Relaxed crystal structures

V2SiO7 (Pa-3), relaxed in r2SCAN:
{"group": "Pa-3", "cell": {"a": 8.146}, "sites": [["V", "8c", 0.3754, 0.3754, 0.3754], ["Si", "4a", 0, 0, 0], ["O", "4b", 0.5, 0.5, 0.5], ["O", "24d", 0.0635, 0.679, 0.3964]]}

FeV16Si7O56 (P-1), relaxed in r2SCAN:
{"group": "P-1", "cell": {"a": 11.452, "b": 11.473, "c": 11.489, "alpha": 89.99, "beta": 60.11, "gamma": 60.23}, "sites": [["Fe", "1a", 0, 0, 0], ["V", "2i", 0.1143, 0.6952, 0.58], ["V", "2i", 0.1149, 0.3097, 0.6951], ["V", "2i", 0.1321, 0.8151, 0.1815], ["V", "2i", 0.1351, 0.1832, 0.0469], ["V", "2i", 0.3638, 0.4506, 0.8191], ["V", "2i", 0.3771, 0.31, 0.1844], ["V", "2i", 0.3858, 0.8041, 0.6822], ["V", "2i", 0.3859, 0.9218, 0.3055], ["Si", "1b", 0, 0, 0.5], ["Si", "1c", 0, 0.5, 0], ["Si", "1d", 0.5, 0, 0], ["Si", "1e", 0.5, 0.5, 0], ["Si", "1f", 0.5, 0, 0.5], ["Si", "1g", 0, 0.5, 0.5], ["Si", "1h", 0.5, 0.5, 0.5], ["O", "2i", 0.0068, 0.2401, 0.2321], ["O", "2i", 0.0086, 0.7543, 0.2213], ["O", "2i", 0.0547, 0.9337, 0.3293], ["O", "2i", 0.0607, 0.8326, 0.5191], ["O", "2i", 0.0667, 0.4321, 0.8232], ["O", "2i", 0.069, 0.1182, 0.9773], ["O", "2i", 0.0722, 0.3789, 0.5814], ["O", "2i", 0.0797, 0.5853, 0.5292], ["O", "2i", 0.1239, 0.3241, 0.996], ["O", "2i", 0.133, 0.8951, 0.0557], ["O", "2i", 0.1632, 0.5163, 0.9363], ["O", "2i", 0.1878, 0.3859, 0.3351], ["O", "2i", 0.1898, 0.8677, 0.7944], ["O", "2i", 0.1993, 0.957, 0.4258], ["O", "2i", 0.3129, 0.1717, 0.6062], ["O", "2i", 0.3127, 0.6104, 0.5178], ["O", "2i", 0.3251, 0.6763, 0.1155], ["O", "2i", 0.328, 0.0567, 0.9944], ["O", "2i", 0.391, 0.4321, 0.1065], ["O", "2i", 0.3908, 0.5034, 0.6767], ["O", "2i", 0.3925, 0.9892, 0.1732], ["O", "2i", 0.4029, 0.9276, 0.6083], ["O", "2i", 0.4195, 0.1768, 0.0727], ["O", "2i", 0.4281, 0.5083, 0.8945], ["O", "2i", 0.4446, 0.9812, 0.385], ["O", "2i", 0.4754, 0.2657, 0.7687], ["O", "2i", 0.4781, 0.7649, 0.7772], ["O", "2i", 0.4877, 0.6501, 0.5554]]}

MnV15Si8O56 (R3), relaxed in r2SCAN:
{"group": "R3", "cell": {"a": 11.495, "c": 28.189}, "sites": [["Mn", "3a", 0, 0, 0], ["V", "3a", 0, 0, 0.1238], ["V", "3a", 0, 0, 0.5065], ["V", "3a", 0, 0, 0.6313], ["V", "9b", 0.0003, 0.249, 0.8791], ["V", "9b", 0.0823, 0.4149, 0.0443], ["V", "9b", 0.0829, 0.6674, 0.9207], ["V", "9b", 0.0847, 0.668, 0.4192], ["Si", "3a", 0, 0, 0.3158], ["Si", "3a", 0, 0, 0.8155], ["Si", "9b", 0.0005, 0.5006, 0.816], ["Si", "9b", 0.1669, 0.832, 0.6498], ["O", "3a", 0, 0, 0.062], ["O", "3a", 0, 0, 0.569], ["O", "9b", 0.005, 0.5596, 0.3744], ["O", "9b", 0.0056, 0.5038, 0.5683], ["O", "9b", 0.0072, 0.6461, 0.7924], ["O", "9b", 0.0138, 0.7034, 0.6272], ["O", "9b", 0.0147, 0.5671, 0.8733], ["O", "9b", 0.03, 0.3425, 0.1733], ["O", "9b", 0.0306, 0.894, 0.2793], ["O", "9b", 0.0325, 0.8952, 0.7788], ["O", "9b", 0.0413, 0.362, 0.6719], ["O", "9b", 0.0559, 0.1589, 0.65], ["O", "9b", 0.0661, 0.1585, 0.1445], ["O", "9b", 0.1158, 0.343, 0.5916], ["O", "9b", 0.1156, 0.3495, 0.0921], ["O", "9b", 0.1369, 0.0306, 0.3522], ["O", "9b", 0.1374, 0.0322, 0.8521], ["O", "9b", 0.1547, 0.1075, 0.9811], ["O", "9b", 0.1585, 0.094, 0.487], ["O", "9b", 0.1679, 0.34, 0.3959]]}

FeV15Si8O56 (R3), relaxed in r2SCAN:
{"group": "R3", "cell": {"a": 11.483, "c": 28.233}, "sites": [["Fe", "3a", 0, 0, 0], ["V", "3a", 0, 0, 0.1261], ["V", "3a", 0, 0, 0.5057], ["V", "3a", 0, 0, 0.6305], ["V", "9b", 0.0002, 0.249, 0.8788], ["V", "9b", 0.0828, 0.4138, 0.044], ["V", "9b", 0.0827, 0.667, 0.9203], ["V", "9b", 0.085, 0.6689, 0.4188], ["Si", "3a", 0, 0, 0.3154], ["Si", "3a", 0, 0, 0.815], ["Si", "9b", 0.0004, 0.501, 0.816], ["Si", "9b", 0.1666, 0.832, 0.6495], ["O", "3a", 0, 0, 0.066], ["O", "3a", 0, 0, 0.5683], ["O", "9b", 0.0035, 0.5026, 0.5673], ["O", "9b", 0.0062, 0.5605, 0.374], ["O", "9b", 0.0077, 0.6468, 0.7921], ["O", "9b", 0.0105, 0.5658, 0.8736], ["O", "9b", 0.0141, 0.7024, 0.6273], ["O", "9b", 0.0322, 0.3464, 0.1733], ["O", "9b", 0.0316, 0.8948, 0.7783], ["O", "9b", 0.0325, 0.8952, 0.2788], ["O", "9b", 0.0439, 0.3649, 0.6718], ["O", "9b", 0.0552, 0.159, 0.6492], ["O", "9b", 0.0667, 0.1602, 0.1465], ["O", "9b", 0.1155, 0.3488, 0.092], ["O", "9b", 0.1177, 0.3459, 0.5917], ["O", "9b", 0.137, 0.0313, 0.8515], ["O", "9b", 0.138, 0.0323, 0.3517], ["O", "9b", 0.1538, 0.1128, 0.9814], ["O", "9b", 0.1581, 0.0956, 0.4861], ["O", "9b", 0.1665, 0.3391, 0.3954]]}

NiV15Si8O56 (R3), relaxed in r2SCAN:
{"group": "R3", "cell": {"a": 11.521, "c": 28.243}, "sites": [["Ni", "3a", 0, 0, 0], ["V", "3a", 0, 0, 0.1253], ["V", "3a", 0, 0, 0.5015], ["V", "3a", 0, 0, 0.6259], ["V", "9b", 0.004, 0.7519, 0.2523], ["V", "9b", 0.0049, 0.2514, 0.8778], ["V", "9b", 0.0852, 0.4151, 0.0419], ["V", "9b", 0.0852, 0.6719, 0.4169], ["Si", "3a", 0, 0, 0.3135], ["Si", "3a", 0, 0, 0.8134], ["Si", "9b", 0.0019, 0.5001, 0.814], ["Si", "9b", 0.003, 0.5019, 0.3141], ["O", "3a", 0, 0, 0.0663], ["O", "3a", 0, 0, 0.5639], ["O", "9b", 0.0027, 0.5014, 0.0599], ["O", "9b", 0.0087, 0.5663, 0.8712], ["O", "9b", 0.0104, 0.6454, 0.7891], ["O", "9b", 0.0099, 0.705, 0.6254], ["O", "9b", 0.0145, 0.5611, 0.372], ["O", "9b", 0.02, 0.8875, 0.7771], ["O", "9b", 0.0322, 0.346, 0.1728], ["O", "9b", 0.0378, 0.3576, 0.6692], ["O", "9b", 0.0384, 0.8991, 0.277], ["O", "9b", 0.051, 0.1573, 0.6448], ["O", "9b", 0.0653, 0.16, 0.1461], ["O", "9b", 0.1102, 0.3453, 0.0901], ["O", "9b", 0.1247, 0.3528, 0.5898], ["O", "9b", 0.1323, 0.0201, 0.8498], ["O", "9b", 0.1396, 0.0383, 0.35], ["O", "9b", 0.159, 0.0936, 0.4827], ["O", "9b", 0.1633, 0.1166, 0.9846], ["O", "9b", 0.1654, 0.8318, 0.901]]}

NiV15Si8O56 (R3), relaxed in HSEsol:
{"group": "R3", "cell": {"a": 11.453, "c": 28.085}, "sites": [["Ni", "3a", 0, 0, 0], ["V", "3a", 0, 0, 0.1244], ["V", "3a", 0, 0, 0.5008], ["V", "3a", 0, 0, 0.6245], ["V", "9b", 0.0027, 0.7507, 0.2508], ["V", "9b", 0.0052, 0.2508, 0.8766], ["V", "9b", 0.0838, 0.4158, 0.0412], ["V", "9b", 0.085, 0.6716, 0.4158], ["Si", "3a", 0, 0, 0.3124], ["Si", "3a", 0, 0, 0.812], ["Si", "9b", 0.002, 0.4999, 0.8129], ["Si", "9b", 0.0041, 0.5025, 0.3129], ["O", "3a", 0, 0, 0.066], ["O", "3a", 0, 0, 0.5631], ["O", "9b", 0.0011, 0.5005, 0.0594], ["O", "9b", 0.0023, 0.5037, 0.5659], ["O", "9b", 0.009, 0.6443, 0.7873], ["O", "9b", 0.0109, 0.7057, 0.6231], ["O", "9b", 0.0116, 0.5682, 0.8699], ["O", "9b", 0.0151, 0.5641, 0.3704], ["O", "9b", 0.0202, 0.8869, 0.7759], ["O", "9b", 0.0314, 0.3448, 0.1725], ["O", "9b", 0.033, 0.895, 0.2759], ["O", "9b", 0.0376, 0.3553, 0.6694], ["O", "9b", 0.0515, 0.1565, 0.6432], ["O", "9b", 0.065, 0.1599, 0.1443], ["O", "9b", 0.111, 0.3488, 0.0893], ["O", "9b", 0.1244, 0.3558, 0.5892], ["O", "9b", 0.1328, 0.0201, 0.8484], ["O", "9b", 0.1383, 0.033, 0.3488], ["O", "9b", 0.1586, 0.0925, 0.4828], ["O", "9b", 0.1632, 0.1162, 0.9834]]}

CrV15Si8O56 (P1), relaxed in r2SCAN:
{"group": "P1", "cell": {"a": 11.522, "b": 11.519, "c": 11.496, "alpha": 59.93, "beta": 90.03, "gamma": 60.07}, "sites": [["Cr", "1a", 0.187, 0.3715, 0.8144], ["V", "1a", 0.3086, 0.622, 0.6882], ["V", "1a", 0.1866, 0.6246, 0.0642], ["V", "1a", 0.311, 0.375, 0.4388], ["V", "1a", 0.6897, 0.1228, 0.8116], ["V", "1a", 0.8129, 0.8743, 0.6865], ["V", "1a", 0.9382, 0.8724, 0.3147], ["V", "1a", 0.5644, 0.1225, 0.1885], ["V", "1a", 0.6901, 0.3769, 0.3126], ["V", "1a", 0.8153, 0.6258, 0.1895], ["V", "1a", 0.6885, 0.6254, 0.5626], ["V", "1a", 0.8138, 0.3752, 0.937], ["V", "1a", 0.1864, 0.1274, 0.3122], ["V", "1a", 0.3108, 0.8786, 0.1874], ["V", "1a", 0.4352, 0.8782, 0.8111], ["V", "1a", 0.0616, 0.1273, 0.6866], ["Si", "1a", -0.0002, -0.0002, 0.0007], ["Si", "1a", 0.5019, -0.0005, -0.0002], ["Si", "1a", 0.0014, 0.4991, 0.5038], ["Si", "1a", -0.0006, 0.5022, -0.0004], ["Si", "1a", 0.4995, 0.0005, 0.4997], ["Si", "1a", 0.0003, 0, 0.5001], ["Si", "1a", 0.4996, 0.5007, -0.0006], ["Si", "1a", 0.5001, 0.5006, 0.5002], ["O", "1a", 0.2407, 0.5042, 0.7439], ["O", "1a", 0.7552, 0.4986, 0.75], ["O", "1a", 0.2475, 0.0041, 0.2486], ["O", "1a", 0.2488, 0.0074, 0.7472], ["O", "1a", 0.8899, 0.6774, 0.8253], ["O", "1a", 0.6113, 0.3189, 0.6721], ["O", "1a", 0.5127, 0.3171, 0.0746], ["O", "1a", 1.0001, 0.675, 0.4396], ["O", "1a", 0.1725, 0.821, 0.6066], ["O", "1a", 0.3286, 0.1848, 0.8789], ["O", "1a", 0.43, 0.1801, 0.493], ["O", "1a", 0.0706, 0.8221, 0.0043], ["O", "1a", 0.5017, 0.0701, 0.1041], ["O", "1a", 0.9909, 0.9421, 0.386], ["O", "1a", 0.3904, 0.438, 0.4913], ["O", "1a", 0.1081, 0.5672, 0.0016], ["O", "1a", 0.425, 0.5619, 0.8297], ["O", "1a", 0.0644, 0.4252, 0.6825], ["O", "1a", 0.6726, 0.9382, 0.5673], ["O", "1a", 0.8279, 0.0624, 0.9305], ["O", "1a", 0.1758, 0.3919, 0.5028], ["O", "1a", 0.3296, 0.5975, 0.0137], ["O", "1a", 0.9312, 0.8951, 0.6087], ["O", "1a", 0.5721, 0.1013, 0.8904], ["O", "1a", 0.3926, 0.5986, 0.5734], ["O", "1a", 0.1136, 0.3936, 0.9327], ["O", "1a", 0.5038, 0.1035, 0.3258], ["O", "1a", 0.994, 0.8924, 0.1745], ["O", "1a", 0.7568, 0.4975, 0.2552], ["O", "1a", 0.2416, 0.5015, 0.2514], ["O", "1a", 0.7525, -0.0026, 0.7502], ["O", "1a", 0.7508, -0.0084, 0.2539], ["O", "1a", 0.3906, 0.6823, 0.3276], ["O", "1a", 0.1102, 0.3243, 0.1734], ["O", "1a", 0.001, 0.3243, 0.5638], ["O", "1a", 0.488, 0.6833, 0.9267], ["O", "1a", 0.6731, 0.8206, 0.1136], ["O", "1a", 0.8271, 0.1793, 0.393], ["O", "1a", 0.9291, 0.1774, 0.997], ["O", "1a", 0.569, 0.8208, 0.5068], ["O", "1a", 0.0086, 0.0594, 0.613], ["O", "1a", 0.4967, 0.9337, 0.8927], ["O", "1a", 0.8943, 0.4334, 0.9962], ["O", "1a", 0.6105, 0.5628, 0.5077], ["O", "1a", 0.9349, 0.5678, 0.326], ["O", "1a", 0.574, 0.4394, 0.1708], ["O", "1a", 0.1718, 0.9371, 0.071], ["O", "1a", 0.3263, 0.0633, 0.432], ["O", "1a", 0.671, 0.4031, 0.9884], ["O", "1a", 0.8259, 0.6075, 0.5028], ["O", "1a", 0.4259, 0.9039, 0.1055], ["O", "1a", 0.068, 0.1066, 0.3899], ["O", "1a", 0.8897, 0.607, 0.0681], ["O", "1a", 0.6083, 0.4004, 0.428], ["O", "1a", 0.0058, 0.1062, 0.8269], ["O", "1a", 0.495, 0.8972, 0.6735]]}

CuV16Si7O56 (R-3), relaxed in r2SCAN:
{"group": "R-3", "cell": {"a": 11.516, "c": 28.315}, "sites": [["Cu", "3a", 0, 0, 0], ["V", "6c", 0, 0, 0.1838], ["V", "6c", 0, 0, 0.3081], ["V", "18f", 0.0078, 0.2548, 0.9378], ["V", "18f", 0.0092, 0.7527, 0.5644], ["Si", "3b", 0, 0, 0.5], ["Si", "9d", 0.5, 0, 0.5], ["Si", "9e", 0.5, 0, 0], ["O", "6c", 0, 0, 0.2455], ["O", "18f", 0.0008, 0.5685, 0.4442], ["O", "18f", 0.0038, 0.1259, 0.4641], ["O", "18f", 0.0153, 0.3146, 0.3121], ["O", "18f", 0.0154, 0.504, 0.7458], ["O", "18f", 0.0189, 0.3722, 0.4732], ["O", "18f", 0.0257, 0.462, 0.0577], ["O", "18f", 0.0541, 0.8961, 0.3266], ["O", "18f", 0.0618, 0.1566, 0.9597], ["O", "18f", 0.0629, 0.9047, 0.836]]}

CoV16Si7O56 (R-3), relaxed in r2SCAN:
{"group": "R-3", "cell": {"a": 11.5, "c": 28.208}, "sites": [["Co", "3a", 0, 0, 0], ["V", "6c", 0, 0, 0.1849], ["V", "6c", 0, 0, 0.3094], ["V", "18f", 0.0065, 0.2509, 0.9386], ["V", "18f", 0.0084, 0.7517, 0.5641], ["Si", "3b", 0, 0, 0.5], ["Si", "9d", 0.5, 0, 0.5], ["Si", "9e", 0.5, 0, 0], ["O", "6c", 0, 0, 0.2469], ["O", "18f", 0.0022, 0.125, 0.4637], ["O", "18f", 0.0049, 0.4384, 0.5571], ["O", "18f", 0.0143, 0.3159, 0.312], ["O", "18f", 0.0182, 0.3137, 0.8079], ["O", "18f", 0.0181, 0.5046, 0.7457], ["O", "18f", 0.0224, 0.4595, 0.058], ["O", "18f", 0.0558, 0.8974, 0.3278], ["O", "18f", 0.0596, 0.15, 0.9621], ["O", "18f", 0.0598, 0.9014, 0.8344]]}
